Relaxed surfaces of NaOsSiO5 (C2/c)

Miller indices refer to the conventional cell with roughly a = 6.5 Å, b = 8.8 Å, c = 7.1 Å, beta = 114.5°. A slab's termination, or an adsorbate's site, needn't be the most stable one. Unless it was free, the lattice is the bulk crystal's, which may come from another functional.

A (110) slab (12 Na, 60 O, 12 Os and 12 Si atoms), relaxed in r2SCAN:
96
Lattice="7.1632 0 0 2.8648 10.4848 0 0 0 28.3722" pbc="T T F"
O 5.338 2.221 7.488
O 6.769 7.462 7.487
Na 4.996 4.445 7.606
Na 6.427 9.686 7.607
O 0.968 0.481 7.684
O 2.4 5.723 7.684
O 1.882 3.161 8.119
O 3.315 8.403 8.119
Si 1.542 4.662 8.552
Si 2.975 9.905 8.552
O 7.149 4.994 8.75
O 8.582 10.237 8.75
O 3.359 1.096 8.901
O 4.791 6.338 8.902
Os 1.556 1.6 9.188
Os 5.135 1.655 9.169
Os 2.988 6.843 9.189
Os 6.567 6.897 9.169
O 6.918 2.074 9.641
O 8.35 7.316 9.641
O 4.508 3.452 9.811
O 5.94 8.694 9.811
O 2.383 4.955 10.064
O 3.816 10.197 10.064
O 2.137 2.519 10.85
Si 3.253 3.693 10.809
O 3.569 7.762 10.85
Si 4.685 8.935 10.809
Na 6.565 4.013 10.936
Na 7.997 9.256 10.935
O 4.844 1.08 11.134
O 6.276 6.322 11.134
O 3.699 4.179 12.282
O 5.132 9.421 12.281
Na 1.649 1.146 12.634
Si 5.399 1.292 12.617
Na 3.081 6.388 12.635
Si 6.831 6.535 12.617
O 6.606 2.409 12.654
O 8.038 7.651 12.654
O 7.467 5.087 13.035
O 8.9 10.33 13.035
O 4.179 1.741 13.627
O 5.611 6.984 13.627
O 1.791 3.03 13.93
O 3.223 8.273 13.93
Os 3.582 3.534 14.186
Os 7.163 3.534 14.186
Os 5.014 8.777 14.186
Os 8.596 8.777 14.186
O 5.373 4.039 14.443
O 6.805 9.281 14.443
O 1.552 0.085 14.745
O 2.984 5.327 14.746
O 6.859 1.981 15.337
O 8.291 7.224 15.337
Na 4.082 0.68 15.738
O 7.721 4.66 15.718
Na 5.514 5.923 15.738
O 9.153 9.902 15.718
Si 0.332 0.534 15.755
Si 1.764 5.776 15.755
O 3.464 2.89 16.091
O 4.896 8.133 16.091
O 0.887 0.747 17.238
O 2.319 5.989 17.239
Na 7.761 3.055 17.437
Na 9.194 8.298 17.437
O 5.026 4.55 17.522
O 6.458 9.792 17.522
Si 3.911 3.376 17.563
Si 5.343 8.618 17.563
O 4.78 2.114 18.308
O 6.212 7.356 18.308
O 2.655 3.617 18.562
O 4.088 8.859 18.562
O 7.408 4.995 18.732
O 8.841 10.237 18.732
Os 0.596 0.172 19.203
Os 4.175 0.226 19.184
Os 2.028 5.414 19.204
Os 5.607 5.468 19.184
O 2.372 0.731 19.471
O 3.804 5.973 19.471
O 7.177 2.075 19.622
O 8.61 7.317 19.622
Si 5.621 2.406 19.82
Si 7.053 7.649 19.82
O 5.281 3.908 20.253
O 6.713 9.15 20.253
O 4.764 1.345 20.688
O 6.196 6.588 20.688
Na 2.167 2.624 20.767
Na 3.601 7.867 20.765
O 1.826 4.848 20.885
O 3.259 10.091 20.885

A (11-1) slab (12 Na, 60 O, 12 Os and 12 Si atoms), relaxed in r2SCAN:
96
Lattice="7.3684 0 0 -3.1897 10.3906 0 0 0 29.2814" pbc="T T F"
Na -2.728 9.097 7.624
O 3.656 0.4 7.927
O 2.398 5.591 8.126
Na 5.833 4.987 8.345
Os 5.267 0.939 8.491
O -0.322 1.502 8.536
O 2.682 9.479 8.648
O 4.775 2.787 8.741
O 4.941 7.094 8.688
O 0.508 3.966 8.866
O -0.975 9.201 9.044
O 0.09 6.693 9.104
O 2.066 1.765 9.203
Si 0.645 2.472 9.455
Si -1.186 7.635 9.504
Os 1.566 5.542 9.583
Os 3.137 0.315 9.859
Si 2.534 8.734 10.14
Si 4.209 3.244 10.256
O 3.011 4.301 10.327
O 2.473 7.126 10.381
O 1.166 9.39 10.739
O 5.465 4.114 10.879
O 3.938 1.824 11.011
O 3.799 9.341 10.96
O 0.257 2.428 11.051
O 0.64 5.142 11.203
O -1.359 7.626 11.153
O 2.081 0.008 11.386
Na 4.191 5.97 11.632
Na 5.716 0.633 12.025
Os -0.458 3.876 12.183
Os -2.133 9.068 12.239
Na 0.535 7.086 12.512
Na 2.154 1.843 12.673
O 5.872 2.649 13.131
O 4.224 7.756 13.129
O -1.209 5.319 13.335
O 0.267 0.118 13.355
O 0.951 3.637 13.52
O -0.72 8.86 13.594
O 2.329 5.896 13.722
O 3.987 0.708 13.751
O 1.819 8.637 13.895
O 3.453 3.489 13.953
Si 2.146 4.386 14.334
Si 0.554 9.577 14.306
Os 4.823 2.275 14.646
Os 3.175 7.425 14.635
Si -1.516 5.314 14.948
Si 0.076 0.122 14.975
O 4.545 6.21 15.328
O 6.179 1.063 15.386
O 4.011 8.992 15.53
O 5.67 3.804 15.56
O 1.35 0.839 15.687
O -0.321 6.062 15.761
O 1.839 4.381 15.946
O 0.363 9.582 15.926
O 3.775 1.943 16.152
O 2.126 7.051 16.15
Na -1.524 7.856 16.609
Na 0.095 2.613 16.769
Os 2.763 0.631 17.042
Os 1.088 5.824 17.098
Na 2.282 9.066 17.256
Na 3.807 3.729 17.649
O -1.451 9.691 17.895
O 1.989 2.074 18.128
O -0.01 4.557 18.078
O 0.373 7.272 18.23
O 4.2 0.359 18.321
O 4.061 7.876 18.27
O 2.533 5.586 18.402
O 6.833 0.31 18.542
O 5.526 2.574 18.9
O 4.988 5.398 18.954
Si 3.789 6.456 19.025
Si 5.464 0.965 19.141
Os -2.507 9.385 19.422
Os -0.936 4.158 19.698
Si 1.816 2.064 19.777
Si -0.015 7.227 19.826
O -1.436 7.935 20.078
O 1.605 0.499 20.238
O 0.54 3.006 20.177
O 0.122 5.733 20.415
O 3.224 6.913 20.54
O 5.316 0.221 20.633
O 3.058 2.605 20.593
O 0.952 8.197 20.745
Os 2.732 8.761 20.79
Na 2.165 4.713 20.937
O 5.6 4.109 21.155
O 4.342 9.299 21.354
Na 3.358 0.603 21.658

A (20-1) slab (16 Na, 80 O, 16 Os and 16 Si atoms), relaxed in r2SCAN:
128
Lattice="8.6089 0 0 0 12.93 0 0 0 28.0821" pbc="T T F"
O 4.419 2.368 6.898
O 7.675 8.873 7.146
Na 7.512 2.247 7.833
O 0.521 0.702 7.921
O 6.152 4.108 8.064
O 1.745 10.135 8.132
O 4.85 7.01 8.219
Si 2.015 0.806 8.435
Os 4.447 3.19 8.384
Os 8.479 9.688 8.356
O 3.032 12.475 8.357
O 8.003 6.054 8.708
O 2.625 2.205 8.791
O 3.565 4.767 8.823
O 7.878 11.347 8.837
Si 7.044 4.916 9.185
Na 1.34 5.08 9.188
Si 2.553 11.072 9.165
Na 5.611 11.727 9.401
O 6.816 0.811 9.552
O 2.453 7.094 9.579
Os 4.302 6.406 9.69
O 3.87 10.348 9.732
O 7.973 3.681 9.842
Os 0.014 12.837 9.871
O 0.443 8.822 9.97
O 4.953 2.562 10.1
O 5.958 5.501 10.282
O 1.58 11.649 10.324
Na 7.208 7.525 10.563
O 0.583 1.469 10.732
Si 1.598 7.898 10.688
O 4.96 7.965 10.656
Si 5.973 1.47 10.785
Na 2.978 1.905 11.18
O 1.774 3.898 11.293
O 6.131 10.325 11.262
O 4.932 0.385 11.417
O 3.658 5.711 11.518
O 0.68 6.847 11.524
Os 4.336 9.523 11.492
Os 0.01 3.067 11.574
O 7.995 12.186 11.631
O 2.517 8.79 11.702
O 6.862 2.21 11.913
O 8.042 4.639 12.419
Si 2.724 4.706 12.359
O 3.766 11.104 12.377
Si 7.043 11.11 12.365
Na 5.728 4.821 12.456
Na 1.45 11.206 12.513
O 6.86 7.016 12.935
O 2.51 0.533 12.984
O 3.726 3.605 13.053
O 8.054 10.077 13.119
O 4.891 8.838 13.245
Os 4.328 12.671 13.211
O 0.641 2.418 13.337
Os 0.036 6.225 13.257
O 1.833 5.44 13.52
O 6.121 11.891 13.477
O 4.884 1.359 14.004
Na 2.876 7.832 13.98
Si 5.917 7.824 13.996
Na 7.18 1.346 14.103
Si 1.613 1.354 14.086
O 0.579 7.82 14.078
O 6.137 3.739 14.562
O 1.817 10.217 14.606
O 4.945 6.76 14.745
O 0.586 0.34 14.837
Os 4.341 2.954 14.825
Os 0.023 9.437 14.871
O 8.031 5.574 15.03
O 3.749 12.032 14.963
O 2.555 2.162 15.147
O 6.814 8.645 15.098
Na 1.423 4.357 15.626
Na 5.754 10.903 15.569
O 3.738 4.54 15.663
Si 7.028 4.473 15.723
Si 2.739 10.999 15.717
O 8.07 11.004 15.705
O 2.557 6.968 16.169
O 6.821 0.389 16.38
Os 4.315 6.112 16.508
O 3.69 9.922 16.451
O 4.984 2.332 16.558
O 7.963 3.468 16.564
Os 0.031 12.585 16.59
O 0.628 8.793 16.666
O 6.078 5.281 16.789
O 1.826 11.784 16.82
Na 7.282 7.273 16.902
Si 1.669 7.709 17.297
O 0.655 1.213 17.426
Si 5.902 1.28 17.395
O 4.888 7.71 17.35
Na 2.904 1.654 17.519
O 1.654 3.677 17.8
O 5.885 10.459 17.758
O 0.649 6.616 17.982
O 4.748 0.357 18.112
O 3.668 5.497 18.24
Os 4.318 9.272 18.211
O 8.175 11.761 18.35
Os 8.606 2.772 18.392
O 6.757 2.085 18.503
O 2.512 8.368 18.53
Na 1.306 10.381 18.681
Na 5.645 4.099 18.894
Si 2.739 4.262 18.897
Si 6.857 11.037 18.917
O 3.574 10.762 19.245
O 7.869 4.412 19.259
O 6.929 6.974 19.291
O 3.698 3.125 19.374
Si 6.32 8.373 19.647
Os 0.143 5.988 19.698
O 7.337 9.634 19.725
Os 4.175 12.421 19.726
O 0.546 2.169 19.863
O 1.848 5.07 20.018
O 6.049 11.973 19.95
Na 3.207 6.931 20.249
O 4.825 8.476 20.161
O 3.371 0.306 20.936
O 0.114 6.811 21.184
